Relaxed crystal structures

Mn2Co3Sb2 (R3m), relaxed in r2SCAN:
{"group": "R3m", "cell": {"a": 4.164, "c": 20.233}, "sites": [["Sb", "3a", 0, 0, 0], ["Co", "3a", 0, 0, 0.1265], ["Mn", "3a", 0, 0, 0.252], ["Co", "3a", 0, 0, 0.3801], ["Sb", "3a", 0, 0, 0.5088], ["Co", "3a", 0, 0, 0.6342], ["Mn", "3a", 0, 0, 0.759]]}
